Relaxed structures: Cs2K3NaH4F2

In Cs2K3NaH4F2, every F atom was replaced by Cl or Br. Each began in the structure of Cs2K3NaH4F2, and the atoms and the lattice relaxed within its symmetry.

Cs2K3NaH4F2 (C2), relaxed in BEEF-vdW (VASP):
{"group": "C2", "cell": {"a": 6.757, "b": 13.668, "c": 6.755, "beta": 102.81}, "sites": [["Cs", "2a", 0, 0.9908, 0], ["Cs", "2b", 0, 0.4949, 0.5], ["F", "2a", 0, 0.5018, 0], ["F", "2b", 0, 0.9845, 0.5], ["H", "4c", 0.2332, 0.7048, 0.7309], ["H", "4c", 0.2386, 0.8109, 0.2634], ["K", "2a", 0, 0.317, 0], ["K", "2a", 0, 0.6876, 0], ["K", "2b", 0, 0.1785, 0.5], ["Na", "2b", 0, 0.8133, 0.5]]}

Cs2K3NaH4F2 (C2), relaxed in r2SCAN+D4 (our DFT code):
{"group": "C2", "cell": {"a": 6.497, "b": 13.478, "c": 6.504, "beta": 103.7}, "sites": [["Cs", "2a", 0, 0.9935, 0], ["Cs", "2b", 0, 0.4959, 0.5], ["F", "2a", 0, 0.5021, 0], ["F", "2b", 0, 0.9847, 0.5], ["H", "4c", 0.2354, 0.7, 0.7333], ["H", "4c", 0.2374, 0.8138, 0.2661], ["K", "2a", 0, 0.3195, 0], ["K", "2a", 0, 0.6857, 0], ["K", "2b", 0, 0.175, 0.5], ["Na", "2b", 0, 0.816, 0.5]]}

Cs2K3NaH4F2 (C2), relaxed in LDA (CP2K):
{"group": "C2", "cell": {"a": 6.169, "b": 13.314, "c": 6.181, "beta": 102.37}, "sites": [["Cs", "2a", 0, 0.9937, 0], ["Cs", "2b", 0, 0.4964, 0.5], ["F", "2a", 0, 0.5019, 0], ["F", "2b", 0, 0.9857, 0.5], ["H", "4c", 0.2373, 0.8098, 0.2671], ["H", "4c", 0.2382, 0.7035, 0.7356], ["K", "2a", 0, 0.3202, 0], ["K", "2a", 0, 0.6843, 0], ["K", "2b", 0, 0.1737, 0.5], ["Na", "2b", 0, 0.8174, 0.5]]}

Cs2K3NaH4Cl2 (C2), relaxed in PBEsol (our DFT code):
{"group": "C2", "cell": {"a": 6.779, "b": 15.39, "c": 6.782, "beta": 90.09}, "sites": [["Cl", "2a", 0, 0.5032, 0], ["Cl", "2b", 0, 0.9939, 0.5], ["Cs", "2a", 0, 0.9366, 0], ["Cs", "2b", 0, 0.436, 0.5], ["H", "4c", 0.2374, 0.7806, 0.7362], ["H", "4c", 0.2375, 0.7814, 0.2637], ["K", "2a", 0, 0.3087, 0], ["K", "2a", 0, 0.698, 0], ["K", "2b", 0, 0.1936, 0.5], ["Na", "2b", 0, 0.8062, 0.5]]}

Cs2K3NaH4Cl2 (C2), relaxed in r2SCAN+D4 (our DFT code):
{"group": "C2", "cell": {"a": 6.854, "b": 15.379, "c": 6.857, "beta": 90.02}, "sites": [["Cl", "2a", 0, 0.5036, 0], ["Cl", "2b", 0, 0.9937, 0.5], ["Cs", "2a", 0, 0.9383, 0], ["Cs", "2b", 0, 0.438, 0.5], ["H", "4c", 0.2369, 0.78, 0.7357], ["H", "4c", 0.2369, 0.7802, 0.2643], ["K", "2a", 0, 0.3071, 0], ["K", "2a", 0, 0.6991, 0], ["K", "2b", 0, 0.1942, 0.5], ["Na", "2b", 0, 0.8056, 0.5]]}

Cs2K3NaH4Br2 (Amm2), relaxed in PBEsol (our DFT code):
{"group": "Amm2", "cell": {"a": 6.864, "b": 6.862, "c": 16.0}, "sites": [["Br", "2a", 0, 0, 0.5047], ["Br", "2b", 0.5, 0, 0.9968], ["Cs", "2a", 0, 0, 0.9311], ["Cs", "2b", 0.5, 0, 0.4303], ["H", "8f", 0.2636, 0.2373, 0.7818], ["K", "2a", 0, 0, 0.3064], ["K", "2a", 0, 0, 0.7021], ["K", "2b", 0.5, 0, 0.1983], ["Na", "2b", 0.5, 0, 0.8031]]}

Cs2K3NaH4Br2 (Amm2), relaxed in BEEF-vdW (VASP):
{"group": "Amm2", "cell": {"a": 7.108, "b": 7.107, "c": 16.392}, "sites": [["Br", "2a", 0, 0, 0.506], ["Br", "2b", 0.5, 0, 0.9999], ["Cs", "2a", 0, 0, 0.9371], ["Cs", "2b", 0.5, 0, 0.437], ["H", "8f", 0.2644, 0.2361, 0.7787], ["K", "2a", 0, 0, 0.3028], ["K", "2a", 0, 0, 0.7035], ["K", "2b", 0.5, 0, 0.2004], ["Na", "2b", 0.5, 0, 0.7984]]}

Cs2K3NaH4Br2 (Amm2), relaxed in r2SCAN+D4 (our DFT code):
{"group": "Amm2", "cell": {"a": 6.941, "b": 6.939, "c": 16.057}, "sites": [["Br", "2a", 0, 0, 0.4946], ["Br", "2b", 0.5, 0, 0.0028], ["Cs", "2a", 0, 0, 0.0684], ["Cs", "2b", 0.5, 0, 0.569], ["H", "8f", 0.2641, 0.2368, 0.2188], ["K", "2a", 0, 0, 0.2971], ["K", "2a", 0, 0, 0.6945], ["K", "2b", 0.5, 0, 0.8012], ["Na", "2b", 0.5, 0, 0.1973]]}

Cs2K3NaH4Br2 (Amm2), relaxed in LDA (CP2K):
{"group": "Amm2", "cell": {"a": 6.714, "b": 6.712, "c": 15.342}, "sites": [["Br", "2a", 0, 0, 0.5041], ["Br", "2b", 0.5, 0, 0.9957], ["Cs", "2a", 0, 0, 0.9432], ["Cs", "2b", 0.5, 0, 0.4439], ["H", "8f", 0.2625, 0.2384, 0.7768], ["K", "2a", 0, 0, 0.3], ["K", "2a", 0, 0, 0.7052], ["K", "2b", 0.5, 0, 0.201], ["Na", "2b", 0.5, 0, 0.7998]]}
